Relaxed structures: I-42d AgAlSe2(110) on I41/amd Mg2NF(101)

2 cells of AgAlSe2(110) on 4 of Mg2NF(101), with [1-10] along [010]; the film is strained by −0.5% and −1.7% in the plane and +1.0% along its normal. The learned potential PET-MAD placed the film on the substrate, for up to three pairs of terminations. DFT then relaxed up to 6 Å on each side of the interface, with the rest of the substrate held and the rest of the film rigid, and the same atoms of each slab alone.

The interface (18 Ag, 18 Al, 40 F, 80 Mg, 40 N and 36 Se atoms), relaxed in r2SCAN+rVV10:
232
Lattice="-8.3123 0 0 0 -10.8168 0 0 0 50.4" pbc="T T F"
F -6.239 -10.602 6.555
F -2.083 -10.602 6.555
F -4.161 -5.194 6.555
F -0.005 -5.194 6.555
Mg -6.239 -5.42 6.836
Mg -2.083 -5.42 6.836
Mg -4.161 -0.011 6.836
Mg -0.005 -0.011 6.836
N -6.239 -7.244 7.612
N -2.082 -7.244 7.612
N -4.16 -1.835 7.612
N -0.004 -1.835 7.612
Mg -4.16 -7.522 7.692
Mg -0.004 -7.522 7.692
Mg -6.238 -2.114 7.692
Mg -2.082 -2.114 7.692
Mg -6.237 -9.203 8.239
Mg -2.081 -9.203 8.239
Mg -4.159 -3.795 8.239
Mg -0.003 -3.795 8.239
N -4.16 -9.552 8.459
N -0.004 -9.552 8.459
N -6.238 -4.143 8.459
N -2.082 -4.143 8.459
Mg -6.236 -6.107 9.386
Mg -2.08 -6.107 9.386
Mg -4.158 -0.699 9.386
Mg -0.002 -0.699 9.386
F -4.158 -6.468 9.531
F -0.002 -6.468 9.531
F -6.236 -1.059 9.531
F -2.08 -1.059 9.531
F -6.235 -8.722 10.425
F -2.079 -8.722 10.425
F -4.157 -3.314 10.425
F -0.001 -3.314 10.425
Mg -4.157 -9.033 10.548
Mg -0.001 -9.033 10.548
Mg -6.236 -3.625 10.548
Mg -2.079 -3.625 10.548
N -6.235 -5.586 11.406
N -2.079 -5.586 11.406
N -4.157 -0.177 11.406
N -0.001 -0.177 11.406
Mg -4.157 -5.924 11.548
Mg -0.001 -5.924 11.548
Mg -6.235 -0.516 11.548
Mg -2.079 -0.516 11.548
Mg -6.234 -7.554 12.211
Mg -2.078 -7.554 12.211
Mg -4.156 -2.145 12.211
Mg 0 -2.145 12.211
N -4.156 -7.894 12.353
N 0 -7.894 12.353
N -6.234 -2.486 12.353
N -2.078 -2.486 12.353
Mg -4.156 -9.859 13.17
Mg 0 -9.859 13.17
Mg -6.234 -4.45 13.17
Mg -2.078 -4.45 13.17
F -6.234 -10.199 13.312
F -2.078 -10.199 13.312
F -4.156 -4.791 13.312
F 0 -4.791 13.312
F -6.234 -7.096 14.271
F -2.078 -7.096 14.271
F -4.156 -1.687 14.271
F 0 -1.687 14.271
Mg -4.156 -7.436 14.413
Mg 0 -7.436 14.413
Mg -6.234 -2.028 14.413
Mg -2.078 -2.028 14.413
N -4.156 -9.401 15.231
N 0 -9.401 15.231
N -6.234 -3.992 15.231
N -2.078 -3.992 15.231
Mg -6.234 -9.741 15.372
Mg -2.078 -9.741 15.372
Mg -4.156 -4.333 15.372
Mg 0 -4.333 15.372
Mg -6.234 -5.957 16.048
Mg -2.078 -5.957 16.048
Mg -4.156 -0.548 16.048
Mg 0 -0.548 16.048
N -4.156 -6.297 16.19
N 0 -6.297 16.19
N -6.234 -0.889 16.19
N -2.078 -0.889 16.19
Mg -4.156 -8.262 17.007
Mg 0 -8.262 17.007
Mg -6.234 -2.853 17.007
Mg -2.078 -2.853 17.007
F -6.234 -8.602 17.149
F -2.078 -8.602 17.149
F -4.156 -3.194 17.149
F 0 -3.194 17.149
F -6.234 -5.499 18.108
F -2.078 -5.499 18.108
F -4.156 -0.09 18.108
F 0 -0.09 18.108
Mg -4.156 -5.839 18.25
Mg 0 -5.839 18.25
Mg -6.234 -0.431 18.25
Mg -2.078 -0.431 18.25
N -4.156 -7.804 19.068
N 0 -7.804 19.068
N -6.234 -2.395 19.068
N -2.078 -2.395 19.068
Mg -6.234 -8.144 19.209
Mg -2.078 -8.144 19.209
Mg -4.156 -2.736 19.209
Mg 0 -2.736 19.209
Mg -4.157 -9.774 19.886
Mg -8.302 -9.749 19.863
Mg -2.076 -4.365 19.881
Mg -6.245 -4.342 19.865
N -6.24 -10.131 20.019
N -2.062 -10.103 20.031
N -8.308 -4.722 20.017
N -4.171 -4.698 20.035
Mg -8.299 -6.704 20.897
Mg -4.152 -6.683 20.887
Mg -6.25 -1.289 20.892
Mg -2.076 -1.269 20.88
F -2.067 -7.026 21.007
F -4.17 -1.606 21.003
F -6.227 -7.246 21.144
F -8.311 -1.832 21.138
F -4.22 -9.17 21.942
F -8.211 -9.093 21.947
F -2.025 -3.753 21.942
Mg -6.234 -9.587 22.026
Mg -0.015 -4.186 22.025
F -6.336 -3.693 21.95
Mg -2.025 -9.566 22.053
Mg -4.18 -4.167 22.055
N -8.275 -6.11 22.921
N -4.156 -6.136 22.899
N -6.269 -0.707 22.93
N -2.069 -0.726 22.88
Mg -2.056 -6.444 23.125
Mg -4.175 -1.022 23.105
Mg -6.212 -6.405 23.164
Mg -0.017 -0.993 23.17
N -2.05 -8.41 23.824
Mg -4.071 -8.141 23.795
N -4.187 -2.99 23.816
Mg -2.161 -2.697 23.805
Mg 0.001 -8.124 23.942
Mg -6.241 -2.755 23.861
N -6.13 -8.311 24.27
N -0.076 -2.914 24.263
F -4.196 -10.325 24.517
F -8.279 -10.225 24.503
F -2.05 -4.9 24.515
F -6.221 -4.827 24.515
Mg -2.111 -10.322 24.577
Mg -4.115 -4.898 24.593
Mg -6.222 -10.402 24.695
Mg -8.31 -5 24.686
Al -6.022 -7.743 26.037
Al -0.384 -2.38 26.025
Ag -4.323 -2.484 26.135
Ag -1.829 -8.061 26.247
Se -3.921 -6.512 26.541
Se -2.22 -1.013 26.536
Se -7.948 -6.621 26.615
Se -6.711 -1.273 26.675
Se -5.44 -9.141 28.02
Se -1.048 -3.886 27.98
Al -3.024 -5.177 28.376
Al -7.198 -10.629 28.517
Se -4.899 -3.731 28.515
Se -0.884 -9.324 28.595
Ag -3.31 -10.417 28.651
Ag -7.12 -5.062 28.696
Se -2.793 -6.514 30.338
Ag -0.908 -2.735 30.338
Ag -4.92 -8.062 30.404
Se -7.056 -1.183 30.45
Al -0.863 -7.918 30.508
Al -5.054 -2.473 30.54
Se -3.071 -1.179 30.714
Se -7.181 -6.635 30.757
Se -1.025 -9.233 32.503
Se -5.181 -3.825 32.503
Ag -7.122 -10.637 32.654
Al -2.959 -10.609 32.656
Al -7.116 -5.2 32.656
Ag -2.966 -5.228 32.654
Se -4.9 -9.241 32.82
Se -0.744 -3.832 32.82
Se -6.975 -6.535 34.631
Se -2.819 -1.126 34.631
Al -5.038 -7.906 34.794
Ag -0.883 -7.928 34.8
Ag -5.039 -2.519 34.8
Al -0.882 -2.498 34.794
Se -3.103 -6.531 34.949
Se -7.259 -1.123 34.949
Se -5.181 -9.233 36.772
Se -1.025 -3.825 36.772
Al -7.116 -10.609 36.925
Ag -2.966 -10.637 36.924
Ag -7.122 -5.228 36.924
Al -2.959 -5.2 36.925
Se -0.744 -9.241 37.089
Se -4.9 -3.832 37.089
Se -2.804 -6.501 38.943
Se -6.96 -1.093 38.943
Ag -5.037 -7.894 39.034
Al -0.868 -7.895 39.047
Al -5.024 -2.486 39.047
Ag -0.881 -2.486 39.034
Se -7.267 -6.499 39.214
Se -3.111 -1.091 39.214
Se -0.968 -9.314 40.956
Se -5.124 -3.906 40.956
Al -3.008 -10.542 41.199
Al -7.165 -5.133 41.199
Se -5.028 -9.253 41.307
Se -0.872 -3.845 41.307
Ag -3.038 -5.541 41.472
Ag -7.195 -0.133 41.472
Al -4.887 -7.374 42.739
Al -0.731 -1.965 42.739
Ag -1.047 -7.45 42.755
Ag -5.203 -2.041 42.755
Se -6.966 -6.366 43.209
Se -2.81 -0.958 43.209
Se -3.125 -6.513 43.896
Se -7.281 -1.105 43.896

The strained slab of I-42d AgAlSe2(110) alone (18 Ag, 18 Al and 36 Se atoms), relaxed in r2SCAN+rVV10:
72
Lattice="-8.3123 0 0 0 -10.8168 0 0 0 32" pbc="T T F"
Se -6.942 -6.522 6.881
Se -2.786 -1.114 6.881
Se -3.101 -6.365 7.568
Se -7.257 -0.957 7.568
Ag -0.709 -7.433 8.048
Ag -4.865 -2.024 8.048
Al -5.182 -7.373 8.056
Al -1.026 -1.965 8.056
Ag -7.029 -5.531 9.289
Ag -2.872 -0.123 9.289
Se -5.036 -9.257 9.482
Se -0.88 -3.848 9.482
Al -7.058 -10.543 9.588
Al -2.902 -5.135 9.588
Se -0.782 -9.306 9.833
Se -4.938 -3.897 9.833
Se -2.802 -6.496 11.569
Se -6.958 -1.088 11.569
Al -0.884 -7.888 11.75
Al -5.041 -2.48 11.75
Ag -5.039 -7.888 11.764
Se -7.266 -6.483 11.838
Ag -0.883 -2.479 11.764
Se -3.11 -1.075 11.838
Se -1.016 -9.226 13.711
Se -5.173 -3.817 13.711
Ag -7.113 -10.629 13.863
Al -2.95 -10.601 13.864
Al -7.107 -5.193 13.864
Ag -2.957 -5.221 13.863
Se -4.891 -9.233 14.028
Se -0.735 -3.825 14.028
Se -6.966 -6.527 15.84
Se -2.81 -1.119 15.84
Al -5.029 -7.899 16.003
Ag -0.874 -7.92 16.009
Ag -5.03 -2.512 16.009
Al -0.873 -2.49 16.003
Se -3.094 -6.524 16.158
Se -7.25 -1.115 16.158
Se -5.173 -9.226 17.981
Se -1.016 -3.817 17.981
Al -7.107 -10.601 18.134
Ag -2.957 -10.629 18.133
Ag -7.113 -5.221 18.133
Al -2.95 -5.193 18.134
Se -0.735 -9.233 18.298
Se -4.891 -3.825 18.298
Ag -5.029 -7.887 20.243
Se -2.795 -6.494 20.152
Ag -0.872 -2.479 20.243
Se -6.951 -1.085 20.152
Al -0.859 -7.887 20.256
Al -5.015 -2.479 20.256
Se -7.258 -6.492 20.423
Se -3.102 -1.083 20.423
Se -0.959 -9.306 22.165
Se -5.115 -3.898 22.165
Al -2.999 -10.534 22.407
Al -7.156 -5.126 22.407
Se -5.019 -9.246 22.516
Se -0.863 -3.837 22.516
Ag -3.029 -5.534 22.681
Ag -7.186 -0.126 22.681
Al -4.878 -7.366 23.947
Al -0.722 -1.958 23.947
Ag -1.038 -7.442 23.964
Ag -5.194 -2.034 23.964
Se -6.957 -6.359 24.418
Se -2.801 -0.95 24.418
Se -3.116 -6.506 25.105
Se -7.272 -1.097 25.105
